Relaxed structures: NiPd on amorphous ZrO2

The learned potential PET-MAD made the oxide and the electrode by melting and quenching. DFT then relaxed the atoms toward forces of 0.1 eV/Å.

A periodic stack of oxide and electrode (Ni48O84Pd47Zr42), relaxed in r2SCAN:
221
Lattice="10.5 0 0 0 10.5 0 0 0 25.9058" pbc="T T T"
Zr 1.944 8.437 0.025
Zr 9.666 0.7 0.096
O 3.281 4.365 0.487
Zr 9.804 5.853 0.498
Zr 7.412 3.257 0.567
O 3.368 1.539 0.792
O 5.786 9.999 0.751
O 0.745 4.248 0.953
O 0.97 6.875 1.004
O 3.657 6.844 1.072
O 6.322 7.399 1.063
O 0.751 1.649 1.251
O 3.104 9.424 1.302
O 8.433 9.702 1.3
O 8.641 1.775 1.648
O 5.87 4.708 1.574
O 6.117 2.147 1.744
O 8.636 4.576 1.661
O 8.976 7.07 1.901
Zr 2.262 5.468 1.969
Zr 4.769 8.426 1.978
Zr 7.068 0.4 2.318
Zr 2.385 0.75 2.407
Zr 7.226 6.168 2.567
Zr 10.225 2.975 2.734
O 0.837 9.721 2.935
Zr 9.44 8.762 2.976
Zr 5.357 3.387 3.22
O 3.547 4.504 3.329
O 0.569 4.808 3.385
O 5.826 9.544 3.405
O 5.314 6.94 3.457
O 3.906 1.879 3.587
O 1.462 2.239 3.585
O 2.498 6.832 3.681
O 3.37 9.947 3.726
O 8.412 10.269 3.84
O 6.944 4.56 3.91
O 7.82 7.573 4.003
O 6.375 1.613 4.189
O 9.215 2.388 4.294
O 0.054 7.68 4.343
Zr 1.942 8.693 4.431
Zr 4.792 0.432 4.895
Zr 4.04 5.965 4.949
Zr 2.721 2.998 5.112
Zr 0.392 5.853 5.087
Zr 6.286 8.165 5.138
Zr 8.089 1.139 5.42
O 4.774 3.924 5.361
O 4.034 8.105 5.54
O 9.097 5.233 5.639
O 2.249 5.034 5.729
O 5.926 6.269 5.902
O 1.415 10.014 5.852
O 6.39 10.118 5.909
Zr 7.217 4.633 5.962
O 3.603 1.413 6.174
O 1.088 2.576 6.253
O 7.516 2.72 6.573
O 9.301 0.216 6.756
Pd 1.067 8.094 6.943
Zr 0.682 0.825 7.121
Pd 9.321 6.688 7.368
Ni 3.559 7.758 7.403
Ni 1.953 5.85 7.549
Pd 7.045 8.117 7.691
Pd 4.984 3.247 7.758
Ni 9.384 9.156 7.963
Ni 3.479 1.284 8.141
Pd 1.801 3.265 8.191
Ni 7.481 2.832 8.497
Pd 7.094 5.442 8.572
Pd 4.93 9.574 8.604
Pd 4.254 5.555 8.704
Pd 10.034 4.659 8.833
Pd 2.123 9.681 8.799
Ni 5.727 1.334 9.32
Pd 9.612 1.935 9.472
Pd 0.681 7.463 9.507
Pd 7.662 10.13 9.53
Ni 1.515 1.24 9.925
Ni 1.984 5.291 9.883
Pd 8.602 7.376 9.922
Pd 5.88 7.417 9.982
Pd 3.307 7.699 9.99
Ni 10.242 9.981 10.032
Pd 3.373 3.087 10.246
Pd 5.869 3.681 10.237
Ni 3.694 0.374 10.367
Ni 8.26 4.385 10.53
Ni 0.775 3.328 10.631
Ni 7.564 1.801 10.919
Ni 10.464 5.631 11.087
Ni 5.729 9.732 11.079
Ni 3.858 5.493 11.272
Ni 1.695 9.671 11.509
Ni 5.296 1.505 11.715
Ni 0.084 1.271 11.847
Ni 10.069 8.279 11.834
Pd 6.248 5.634 11.911
Ni 7.3 8.129 11.907
Pd 1.805 7.124 12.116
Pd 8.479 10.324 12.165
Ni 8.569 6.181 12.253
Pd 2.578 1.659 12.354
Pd 9.598 3.649 12.449
Ni 6.945 3.357 12.545
Pd 1.987 4.4 12.539
Pd 4.498 7.66 12.463
Ni 4.532 3.561 12.554
Ni 3.908 10.1 12.603
Ni 6.882 1.344 13.542
Pd 6.083 9.483 13.709
Pd 0.261 10.03 13.723
Ni 9.159 1.724 13.79
Pd 0 5.817 13.762
Ni 4.675 5.457 13.932
Ni 6.589 6.994 13.909
Ni 4.531 1.359 14.019
Ni 0.881 2.396 14.003
Pd 8.803 8.068 14.036
Pd 2.555 8.786 14.13
Pd 7.835 4.807 14.276
Ni 2.449 6.181 14.449
Ni 3.136 3.333 14.458
Ni 8.289 10.393 14.872
Ni 2.373 0.816 14.99
Pd 5.699 3.425 15.134
Ni 4.556 7.545 15.09
Ni 9.953 3.786 15.236
Ni 0.529 7.66 15.298
Ni 8.033 2.384 15.737
Pd 6.145 0.627 15.839
Ni 6.162 5.977 15.917
Ni 6.794 8.373 15.897
Pd 10.355 1.011 15.983
Ni 3.603 4.932 16.066
Pd 9.068 6.218 16.117
Ni 0.995 5.371 16.214
Ni 4.008 2.008 16.325
Ni 1.361 9.515 16.323
Pd 3.982 9.717 16.253
Pd 1.703 2.99 16.467
Pd 9.196 8.97 16.63
Pd 2.605 7.282 16.732
Ni 7.621 4.399 16.951
Ni 2.457 0.78 17.538
Ni 4.909 7.471 17.532
Pd 6.138 2.505 17.642
Pd 9.74 3.102 17.612
Pd 8.309 0.765 17.818
Pd 5.246 4.961 17.918
Pd 7.379 7.01 17.991
Pd 0.182 7.233 17.961
Pd 6.258 9.546 17.973
Pd 0.256 10.242 18.432
O 3.553 7.697 19.044
O 3.357 0.843 19.281
O 6.78 1.596 19.405
O 1.956 4.3 19.506
O 10.409 2.614 19.753
Zr 10.447 4.778 19.82
Zr 2.009 2.242 19.923
O 8.442 4.308 19.935
O 0.761 6.672 19.942
O 4.739 5.262 19.988
O 5.377 9.951 19.954
Zr 2.946 6.077 20.153
O 7.468 7.015 20.191
Zr 3.377 9.374 20.197
O 1.368 10.04 20.266
Zr 8.392 2.299 20.366
Zr 6.645 5.209 20.52
O 3.79 2.822 20.846
Zr 5.308 1.373 20.922
Zr 0.242 8.469 20.922
Zr 6.759 8.762 20.935
O 8.891 9.277 20.888
O 6.614 3.162 21.323
O 2.334 7.859 21.594
O 4.966 8.017 21.582
O 6.982 0.305 21.757
O 0.189 4.546 21.802
O 1.619 2.103 21.982
O 2.837 5.28 22.048
O 3.57 10.37 22.026
O 9.218 1.73 22.203
O 10.083 7.086 22.422
O 6.595 5.654 22.458
O 0.224 9.724 22.725
Zr 8.703 10.27 22.734
Zr 3.31 3.356 22.764
O 5.062 2.048 22.925
O 7.563 8.349 23.016
Zr 1.797 0.396 23.133
O 8.416 4.175 23.052
Zr 1.235 5.998 23.1
Zr 4.046 8.361 23.309
Zr 10.127 3.2 23.428
Zr 6.451 3.622 23.417
Zr 8.395 6.336 23.379
O 1.618 3.984 24.007
O 4.607 4.443 24
O 5.467 9.79 24.089
O 3.056 1.865 24.259
O 2.42 7.173 24.293
O 10.14 5.446 24.409
O 0.538 1.482 24.474
O 2.873 9.726 24.472
O 5.271 7.328 24.62
O 8.261 10.336 24.704
Zr 4.761 0.905 25.015
O 6.304 2.202 25.053
O 6.914 4.832 25.144
O 9.025 2.718 25.219
O 8.407 7.168 25.215
Zr 6.948 8.692 25.254
Zr 4.953 5.583 25.738
Zr 1.977 2.835 25.816
O 0.391 9.571 25.869

A periodic stack of oxide and electrode (Ni48O84Pd47Zr42), relaxed in r2SCAN:
221
Lattice="10.5 0 0 0 10.5 0 0 0 26.5085" pbc="T T T"
Zr 6.34 8.138 0.123
Zr 7.647 1.465 0.379
Zr 3.744 10.204 0.378
Zr 3.409 3.092 0.6
O 0.018 4.979 0.716
O 6.799 10.135 0.837
O 7.039 3.432 0.919
O 5.634 6.338 1.132
Zr 9.559 6.588 1.135
O 1.542 2.332 1.186
O 9.422 2.425 1.308
O 4.589 8.62 1.304
O 1.948 9.963 1.342
O 7.819 7.942 1.633
O 4.33 1.315 1.68
O 2.039 7.193 1.755
O 10.029 10.283 1.872
O 3.667 4.572 1.961
Zr 3.929 6.905 2.275
O 7.462 1.321 2.541
O 8.406 5.381 2.453
Zr 8.101 9.687 2.524
Zr 0.536 1.579 2.737
Zr 7.963 3.375 2.803
Zr 1.288 8.622 2.982
O 10.008 7.452 3.063
Zr 5.428 1.02 3.477
O 5.855 3.102 3.681
O 3.264 8.427 3.663
O 6.35 9.726 3.668
O 9.755 2.772 3.818
O 2.162 2.637 3.892
O 1.105 0.028 3.985
Zr 3.564 4.181 3.958
O 4.861 6.032 4.013
Zr 8.677 6.332 4.246
O 2.273 5.593 4.358
O 8.914 9.803 4.448
O 7.937 4.343 4.702
O 3.882 0.573 4.781
O 7.331 7.494 5.167
O 1.133 8.226 5.233
O 6.527 1.192 5.399
O 10.066 5.657 5.503
Zr 3.253 9.189 5.552
O 4.16 3.248 5.708
Zr 7.177 9.761 5.662
Zr 2.421 1.875 5.819
Zr 6.393 3.28 5.794
Zr 9.824 3.482 5.78
Zr 5.412 6.822 5.755
Zr 0.025 10.008 5.857
O 0.23 1.592 6.029
Zr 1.509 6.151 6.1
O 5.288 8.929 6.116
O 1.383 3.926 6.329
O 3.399 7.138 6.302
O 2.052 10.448 6.541
O 6.033 5.169 6.56
O 8.206 3.027 6.832
O 8.756 9.876 6.94
Pd 5.12 0.328 7.568
Pd 3.976 2.715 8.004
Ni 1.576 3.514 8.22
Pd 0.309 8.383 8.204
Pd 0.357 1.204 8.421
Pd 2.907 7.818 8.447
Pd 6.658 2.755 8.488
Pd 6.441 5.6 8.598
Pd 9.615 3.933 8.661
Pd 3.558 5.218 8.801
Ni 8.933 9.801 8.83
Pd 0.961 5.936 8.965
Ni 6.748 8.09 9.135
Ni 6.762 10.36 9.342
Pd 8.93 6.604 9.433
Ni 4.449 9.463 9.494
Ni 2.538 1.84 9.831
Pd 1.909 9.905 9.795
Pd 8.542 1.705 9.905
Ni 4.833 7.069 9.895
Pd 5.118 1.451 10.156
Ni 5.287 4.059 10.255
Ni 7.838 4.283 10.256
Ni 0.355 2.579 10.459
Ni 1.99 4.245 10.483
Ni 8.295 8.633 10.813
Ni 10.156 0.079 10.859
Pd 0.33 8.011 10.94
Ni 10.089 4.839 11.075
Pd 6.848 6.384 11.221
Ni 5.747 8.843 11.334
Ni 3.71 5.484 11.385
Pd 3.058 7.928 11.408
Ni 6.804 2.74 11.641
Pd 3.618 0.035 11.743
Pd 7.365 0.239 11.739
Pd 3.59 2.909 11.879
Ni 1.441 1.256 12.055
Ni 1.369 6.039 12.141
Ni 9.127 6.834 12.331
Pd 9.344 2.366 12.485
Ni 8.065 4.557 12.526
Ni 1.195 3.559 12.602
Ni 5.572 4.512 12.688
Ni 9.531 9.345 12.794
Ni 1.471 9.433 12.789
Ni 5.42 1.346 12.95
Pd 5.055 6.932 13.103
Ni 7.293 8.54 13.119
Pd 3.04 5.238 13.801
Ni 0.356 7.508 13.767
Pd 5.039 9.496 13.775
Pd 10.133 4.963 13.901
Ni 2.926 7.905 14.094
Pd 8.031 0.526 14.21
Pd 0.211 0.718 14.206
Pd 2.858 0.701 14.236
Pd 6.984 3.033 14.239
Pd 7.527 6.325 14.243
Pd 4.242 3.023 14.421
Ni 8.859 8.509 14.945
Ni 9.416 2.755 15.074
Ni 5.39 5.162 15.076
Pd 1.526 3.088 15.152
Ni 5.532 1.091 15.316
Ni 1.423 6.083 15.384
Ni 5.539 7.542 15.492
Pd 1.235 8.935 15.606
Ni 9.666 6.546 15.825
Pd 6.783 9.597 15.977
Pd 7.961 4.594 16.23
Pd 3.899 9.799 16.264
Pd 9.438 10.445 16.447
Ni 1.442 0.817 16.534
Ni 7.691 1.746 16.483
Ni 3.533 1.962 16.478
Ni 5.761 3.242 16.535
Ni 3.267 4.513 16.479
Pd 3.376 7.05 16.52
Ni 0.045 4.447 16.639
Ni 7.557 7.214 16.773
Ni 10.033 2.257 17.33
Pd 5.55 5.568 17.507
Ni 1.322 6.102 17.745
Pd 10.166 8.1 17.66
Pd 5.627 0.912 17.862
Ni 1.677 3.213 17.978
Pd 5.384 8.293 17.951
Ni 9.136 5.779 18.111
Pd 2.248 8.88 18.179
Ni 4.261 3.277 18.283
Pd 7.897 9.35 18.306
Pd 7.875 3.305 18.439
Pd 0.307 0.245 18.691
Pd 2.874 1.069 18.659
O 1.923 6.204 19.558
O 1.169 3.438 19.929
O 3.755 9.11 19.945
O 9.181 6.201 19.98
O 4.685 3.571 20.059
O 8.12 2.1 20.245
O 7.238 8.537 20.304
Zr 7.514 0.013 20.538
Zr 0.375 5.232 20.461
O 9.682 10.459 20.547
O 5.7 0.939 20.715
Zr 10.138 2.102 20.678
Zr 3.143 7.343 20.68
Zr 6.425 3.174 21.011
O 2.773 1.702 21.077
Zr 3.921 0.109 21.336
Zr 3.135 3.699 21.378
Zr 7.919 6.956 21.388
O 4.223 5.89 21.462
O 9.673 3.863 21.615
O 7.002 5.026 21.632
O 1.631 8.024 21.85
O 1.681 5.137 22.024
Zr 0.187 9.59 22.084
O 9.359 8.117 22.266
O 4.176 8.758 22.548
O 10.192 1.289 22.595
O 4.936 3.595 22.56
O 7.516 10.271 22.633
O 6.364 7.5 22.672
O 7.347 2.436 22.832
O 2.072 10.262 22.772
O 4.613 0.781 23.243
Zr 5.415 5.825 23.236
O 8.661 6.08 23.299
O 2.56 3.151 23.362
Zr 8.612 4.086 23.434
Zr 5.94 9.333 23.652
Zr 2.555 8.25 23.818
Zr 8.697 0.835 24.034
O 3.427 6.386 23.967
Zr 2.338 1.289 24.079
Zr 1.764 5.104 24.117
O 10.143 9.616 24.103
Zr 5.479 2.467 24.225
O 6.699 4.405 24.306
O 0.919 7.039 24.262
O 10.428 4.36 24.411
Zr 9.279 7.623 24.462
O 7.528 8.69 24.878
O 6.708 1.094 25.031
O 8.789 2.682 25.11
O 5.715 6.655 25.122
O 0.797 1.392 25.3
O 2.273 9.628 25.337
O 4.912 9.277 25.365
O 3.704 1.477 25.607
O 4.884 3.728 25.807
O 2.124 4.009 25.828
O 9.031 0.304 25.999
O 8.222 6.267 26.073
Zr 0.103 3.26 26.264
Zr 6.468 5.081 26.301
O 10.175 8.127 26.375
Zr 0.381 10.016 26.356

A periodic stack of oxide and electrode (Ni48O84Pd47Zr42), relaxed in r2SCAN:
221
Lattice="10.5 0 0 0 10.5 0 0 0 26.0605" pbc="T T T"
Zr 1.344 5.535 0.087
Zr 8.064 9.213 0.113
O 4.565 10.028 0.119
O 3.853 3.017 0.209
O 8.943 4.031 0.212
Zr 3.483 8.363 0.205
Zr 6.366 6.133 0.254
Zr 7.703 2.333 0.385
O 0.375 0.908 0.459
Zr 1.944 2.237 0.748
O 4.594 6.678 0.846
O 8.32 0.526 1.038
O 5.861 1.516 0.985
O 6.489 4.156 1.172
O 2.199 7.057 1.332
O 10.367 6.158 1.415
O 6.528 8.867 1.442
O 1.669 4.13 1.505
O 7.908 6.519 1.542
O 9.273 8.896 1.88
O 3.474 1.19 1.974
Zr 4.894 3.244 1.975
Zr 8.9 4.774 2.224
Zr 5.274 10.38 2.226
Zr 9.915 0.526 2.318
O 8.57 2.621 2.387
O 3.855 8.872 2.395
Zr 0.488 7.644 2.626
O 1.045 1.874 2.751
O 1.004 9.673 2.847
O 3.797 4.718 2.856
Zr 3.875 6.776 2.932
Zr 7.548 7.996 3.041
O 5.952 6.667 3.19
O 5.886 2.284 3.488
Zr 2.423 0.478 3.638
O 10.311 4.377 3.561
O 6.749 9.893 3.633
Zr 1.756 4.066 3.66
O 1.861 6.536 3.792
O 7.609 4.596 3.948
O 9.421 7.365 4.006
O 9.175 0.789 4.202
O 3.07 2.515 4.213
Zr 7.968 2.598 4.409
O 4.281 0.194 4.536
O 4.26 6.537 5.018
Zr 6.231 5.799 5.106
O 7.098 7.839 5.125
Zr 4.746 2.23 5.307
O 1.44 0.56 5.475
O 2.424 8.631 5.473
O 2.081 4.647 5.563
Zr 6.691 9.876 5.649
O 6.781 1.397 5.707
O 5.543 4.009 5.721
Zr 2.388 6.678 5.898
O 9.449 2.646 5.954
Zr 10.075 0.736 6.107
Zr 9.002 7.385 6.086
O 8.758 9.527 6.2
O 0.355 6.784 6.374
O 7.83 5.834 6.458
Zr 3.153 10.001 6.639
O 5.103 9.317 6.695
O 3.664 1.496 6.889
Ni 2.419 4.275 7.32
Ni 0.08 3.116 7.484
Pd 4.897 4.299 7.793
Pd 5.025 7.099 7.975
Ni 2.25 2.093 8.09
Ni 0.305 5.904 8.053
Pd 8.721 9.625 8.382
Pd 7.167 5.558 8.475
Pd 0.858 0.027 8.579
Pd 5.058 1.611 8.614
Pd 5.948 9.47 8.707
Ni 9.197 1.657 8.778
Ni 7.172 3.061 8.869
Pd 2.718 6.305 8.904
Pd 3.14 9.076 9.114
Ni 1.42 4.124 9.324
Ni 0.736 8.139 9.268
Pd 9.38 4.264 9.365
Pd 8.944 7.106 9.52
Ni 7.254 0.84 9.761
Ni 3.587 3.436 9.781
Ni 0.608 2.103 9.922
Pd 5.042 5.468 10.165
Pd 2.932 1.03 10.298
Ni 0.683 5.994 10.449
Ni 7.395 8.876 10.714
Pd 9.592 10.414 10.717
Ni 7.268 4.398 10.827
Pd 4.888 8.014 10.812
Ni 5.197 0.003 10.904
Pd 5.694 2.521 10.993
Ni 2.279 7.526 11.109
Ni 1.448 9.686 11.111
Pd 8.969 2.521 11.37
Ni 2.811 5.112 11.385
Ni 6.873 6.632 11.526
Ni 0.711 3.83 11.591
Pd 10.198 7.972 11.738
Pd 9.205 5.513 11.823
Pd 7.472 0.408 12.211
Pd 0.917 1.343 12.285
Pd 3.297 2.764 12.387
Pd 5.407 4.717 12.685
Ni 3.779 6.976 12.8
Pd 3.232 10.442 12.775
Ni 1.134 5.867 12.922
Pd 5.521 9.264 13.143
Ni 5.302 1.393 13.162
Pd 7.9 8.154 13.261
Pd 7.297 2.923 13.41
Pd 1.689 8.38 13.502
Pd 9.877 9.907 13.572
Ni 7.67 5.544 13.709
Ni 9.549 1.904 13.802
Ni 1.312 3.461 13.812
Ni 9.657 4.217 13.845
Ni 5.842 6.908 13.916
Pd 3.19 4.966 14.078
Pd 9.863 6.751 14.46
Pd 7.209 0.393 14.819
Pd 1.99 1.325 14.815
Ni 3.858 8.345 14.81
Ni 4.311 2.728 14.852
Ni 4.489 0.28 15.027
Pd 6.334 4.308 15.392
Ni 6.144 8.654 15.556
Ni 0.392 8.812 15.647
Pd 1.97 6.769 15.682
Ni 8.544 8.905 15.719
Ni 0.039 3.083 15.776
Pd 9.879 0.644 15.904
Ni 8.234 2.536 15.911
Pd 4.617 6.212 15.919
Ni 7.378 6.666 15.912
Ni 8.871 4.847 15.986
Pd 2.416 3.682 16.276
Ni 6.012 1.906 16.433
Pd 2.488 9.75 16.356
Ni 3.67 1.597 16.949
Ni 9.72 7.291 16.92
Ni 4.714 3.843 17.21
Ni 7.764 0.258 17.279
Pd 0.497 5.158 17.3
Pd 5.209 10.129 17.345
Pd 1.2 1.592 17.541
Ni 7.111 3.742 17.657
Ni 3.016 5.539 17.84
Pd 3.9 7.926 17.76
Pd 7.272 8.237 17.855
Ni 5.913 5.967 17.986
Ni 1.385 7.562 18.045
Pd 10.464 9.639 17.997
Ni 9.691 3.145 18.085
Pd 8.497 5.719 18.343
Pd 2.834 10.283 18.832
O 7.771 0.429 19.186
Zr 6.005 1.431 19.161
O 7.326 3.015 19.379
O 2.706 4.952 19.626
O 5.554 6.436 19.813
O 0.956 7.282 19.893
O 10.334 3.204 20.036
O 7.241 8.4 20.115
O 0.031 10.38 20.137
O 4.653 2.641 20.161
Zr 4.576 4.658 20.187
Zr 0.754 5.305 20.2
Zr 5.009 8.491 20.165
O 5.251 0.011 20.516
O 9.082 5.433 20.623
Zr 8.576 9.927 20.745
O 2.495 0.201 20.977
Zr 8.39 3.441 20.989
Zr 1.294 8.924 21.136
Zr 7.421 6.624 21.179
O 3.274 8.043 21.151
Zr 0.712 1.575 21.288
O 6.567 4.718 21.359
O 8.947 1.444 21.611
O 2.454 2.618 21.616
O 9.731 8.392 21.613
Zr 4.124 1.34 21.775
O 6.302 2.098 22.036
O 1.528 5.408 22.04
O 5.651 7.688 22.109
O 4.113 5.027 22.223
O 7.455 9.88 22.466
O 0.671 0.154 22.791
O 0.32 3.105 22.793
Zr 3.268 6.885 22.886
O 8.189 6.703 22.975
O 1.432 7.91 22.963
O 8.114 3.655 23.061
Zr 5.871 3.943 23.203
Zr 7.636 1.253 23.334
Zr 2.26 3.879 23.267
O 4.747 0.163 23.398
O 4.103 2.765 23.504
Zr 9.917 7.502 23.487
Zr 5.949 8.944 23.712
O 4.167 7.997 24.318
Zr 9.688 3.809 24.351
O 2.651 5.669 24.5
O 6.063 5.257 24.585
O 10.354 5.814 24.615
O 6.416 2.463 24.695
O 9.024 1.852 24.777
O 9.615 9.023 24.775
Zr 0.853 10.43 24.788
O 6.993 10.433 24.884
O 2.513 1.107 25.068
O 6.926 7.813 25.139
Zr 4.634 1.351 25.212
O 1.196 3.566 25.154
O 1.722 8.879 25.56

A periodic stack of oxide and electrode (Ni48O84Pd47Zr42), relaxed in r2SCAN:
221
Lattice="10.5 0 0 0 10.5 0 0 0 26.321" pbc="T T T"
O 4.78 2.077 0.054
Zr 7.228 5.247 0.313
Zr 9.172 8.575 0.327
O 2.849 0.012 0.524
Zr 3.899 6.974 0.46
O 5.137 8.621 0.544
Zr 10.141 3.606 0.647
O 8.726 1.9 0.755
O 1.416 2.295 0.854
O 2.16 7.832 1.037
O 7.672 7.335 1.139
O 0.239 10.014 1.121
Zr 6.648 1.885 1.159
O 1.065 4.819 1.222
O 5.468 5.915 1.22
O 10.16 7.403 1.663
O 5.545 0.345 1.795
O 6.521 3.819 1.81
O 8.178 9.768 1.797
O 3.544 3.607 1.884
O 8.727 4.899 1.874
Zr 2.194 9.512 2.227
Zr 6.317 8.991 2.25
Zr 9.57 0.76 2.495
Zr 1.336 6.351 2.457
O 3.515 6.503 2.641
O 10.104 2.817 2.707
Zr 4.798 4.801 2.868
Zr 1.893 2.733 2.97
Zr 8.659 6.804 3.018
O 7.638 1.662 3.133
O 1.177 0.582 3.209
O 4.03 9.217 3.275
Zr 8.02 3.681 3.457
O 6.586 7.446 3.577
O 3.507 1.678 3.68
O 2.07 4.617 3.783
O 1.693 8.177 3.757
O 10.475 6.179 3.924
O 5.977 3.707 4.165
O 6.534 9.997 4.251
O 8.953 8.213 4.43
O 9.488 0.452 4.483
O 8.105 5.399 4.516
Zr 3.578 7.388 4.642
Zr 4.495 0.321 4.668
O 4.444 5.536 4.861
O 1.135 2.591 5.053
Zr 0.968 0.517 5.343
Zr 7.67 1 5.316
O 8.356 3.017 5.445
Zr 7.047 8.244 5.494
Zr 10.492 7.381 5.647
O 4.955 8.431 5.73
O 5.683 1.647 5.756
Zr 1.673 4.481 5.765
O 2.937 0.135 5.915
O 2.094 6.643 5.872
Zr 5.158 3.767 6.051
O 0.469 9.239 6.241
O 10.426 5.327 6.455
O 7.763 9.853 6.522
Zr 8.432 4.807 6.58
O 8.461 7.028 6.594
O 3.252 3.703 6.659
O 6.45 5.025 6.911
Pd 10.088 2.031 7.041
Ni 2.915 0.315 7.904
Pd 4.512 8.837 7.902
Ni 0.543 10.149 7.936
Ni 8.488 0.215 8.086
Ni 8.61 8.25 8.054
Pd 2.829 6.626 8.17
Pd 1.964 2.629 8.51
Pd 7.871 2.632 8.6
Pd 5.802 6.471 8.594
Pd 5.63 1.002 8.67
Pd 5.419 3.737 8.921
Pd 10.108 4.065 8.932
Pd 0.18 6.84 8.957
Ni 2.058 8.777 9.195
Ni 10.225 1.44 9.393
Pd 6.653 9.206 9.53
Pd 9.922 9.309 9.957
Ni 1.743 0.427 10.073
Pd 3.224 4.775 10.053
Pd 8.152 7.149 10.127
Ni 4.263 7.607 10.084
Ni 3.975 9.956 10.068
Ni 8.106 0.586 10.349
Pd 3.864 2.02 10.371
Ni 2.111 6.998 10.742
Ni 0.835 5.079 10.797
Pd 6.568 2.458 10.987
Ni 9.172 2.773 11.011
Ni 8.987 5.074 10.979
Pd 6.438 5.371 11.005
Pd 1.334 2.667 11.311
Ni 10.297 7.153 11.478
Ni 6.004 7.812 11.614
Ni 10.285 0.696 11.704
Pd 5.663 10.444 11.855
Pd 1.262 9.182 11.96
Ni 3.031 0.489 12.136
Pd 4.655 3.91 12.117
Ni 4.066 6.334 12.071
Pd 8.209 9.17 12.12
Ni 3.786 8.666 12.429
Ni 8.1 1.297 12.575
Ni 2.32 4.644 12.589
Pd 7.888 3.889 12.982
Pd 8.022 6.624 12.963
Ni 2.011 6.945 13.1
Pd 10.406 5.196 13.21
Ni 10.175 2.534 13.303
Pd 3.223 2.504 13.666
Pd 5.877 2.228 13.76
Ni 10.177 7.754 13.755
Ni 1.362 0.956 13.859
Pd 5.65 5.685 13.89
Ni 5.8 8.2 13.909
Pd 9.767 10.237 14.033
Pd 6.95 10.393 14.253
Pd 4.203 10.425 14.403
Pd 1.807 9.006 14.567
Ni 1.286 3.636 14.739
Ni 3.348 4.992 14.711
Ni 8.424 1.889 14.801
Ni 8.069 8.33 14.917
Ni 9.396 3.947 15.111
Pd 3.891 7.429 15.309
Pd 1.204 6.319 15.39
Ni 9.037 6.267 15.446
Pd 6.869 4.066 15.534
Ni 2.579 1.52 15.841
Ni 4.493 3.014 15.811
Ni 6.591 6.816 15.97
Ni 10.179 8.336 16.123
Ni 0.732 0.02 16.241
Ni 6.479 1.421 16.171
Ni 0.179 2.243 16.294
Pd 5.777 9.289 16.431
Pd 8.655 10.413 16.429
Ni 0.013 4.757 16.936
Pd 4.716 5.33 16.893
Pd 3.032 9.536 16.923
Ni 8.492 2.657 17.017
Pd 2.353 3.834 17.132
Pd 8.088 5.326 17.546
Pd 4.462 1.103 17.577
Pd 2.369 6.801 17.668
Pd 7.887 8.138 17.709
Pd 6.07 3.193 17.972
Ni 1.84 1.328 18.102
Ni 0.948 9.128 18.109
Pd 10.209 6.921 18.21
Ni 5.433 7.455 18.171
Ni 9.967 0.774 18.34
Pd 7.063 0.463 18.458
Ni 0.092 3.064 18.514
Ni 8.32 2.561 19.223
O 4.463 8.537 19.544
O 7.955 4.549 19.618
O 0.026 9.714 19.67
O 2.676 1.718 19.933
O 2.069 6.779 19.901
Zr 3.543 10.378 19.929
O 4.021 4.929 20.031
O 0.447 4.031 20.144
O 5.979 6.753 20.145
Zr 2.434 3.684 20.17
Zr 6.097 4.716 20.45
O 7.735 10.28 20.59
Zr 6.329 8.791 20.667
Zr 3.852 6.872 20.81
Zr 0.638 7.902 20.774
O 5.203 0.15 21.054
Zr 9.755 0.491 21.101
O 8.568 2.342 21.114
Zr 9.261 4.605 21.172
O 2.413 9.298 21.248
O 5.605 3.087 21.543
Zr 6.775 1.438 21.651
O 10.043 6.41 21.908
O 0.665 1.479 22.081
O 7.399 4.927 22.135
O 4.821 8.244 22.133
O 10.254 9.193 22.133
O 2.379 3.991 22.193
O 7.346 8.216 22.433
O 4.838 5.654 22.488
O 2.346 7.031 22.527
O 8.435 0.476 22.98
O 9.795 3.97 23.043
Zr 1.068 2.89 23.344
Zr 3.035 8.891 23.254
O 6.767 2.156 23.533
Zr 6.132 4.093 23.61
Zr 8.887 9.054 23.586
Zr 3.227 5.475 23.779
Zr 5.957 7.771 23.934
Zr 10.148 5.771 24.061
O 4.744 9.689 24.225
O 4.275 3.774 24.292
O 1.32 4.85 24.447
O 1.728 9.781 24.393
O 3.885 7.344 24.614
O 2.297 1.986 24.729
Zr 8.263 1.58 24.846
O 6.415 5.918 24.795
O 9.939 7.673 24.786
O 7.449 8.537 25.02
O 10.272 2.325 25.085
O 9.502 10.282 25.239
O 7.17 3.451 25.57
Zr 1.024 0.572 25.738
O 9.225 5.088 25.69
O 6.802 0.614 25.814
O 3.289 5.276 25.946
Zr 4.755 0.025 26.057
Zr 3.206 3.236 26.163
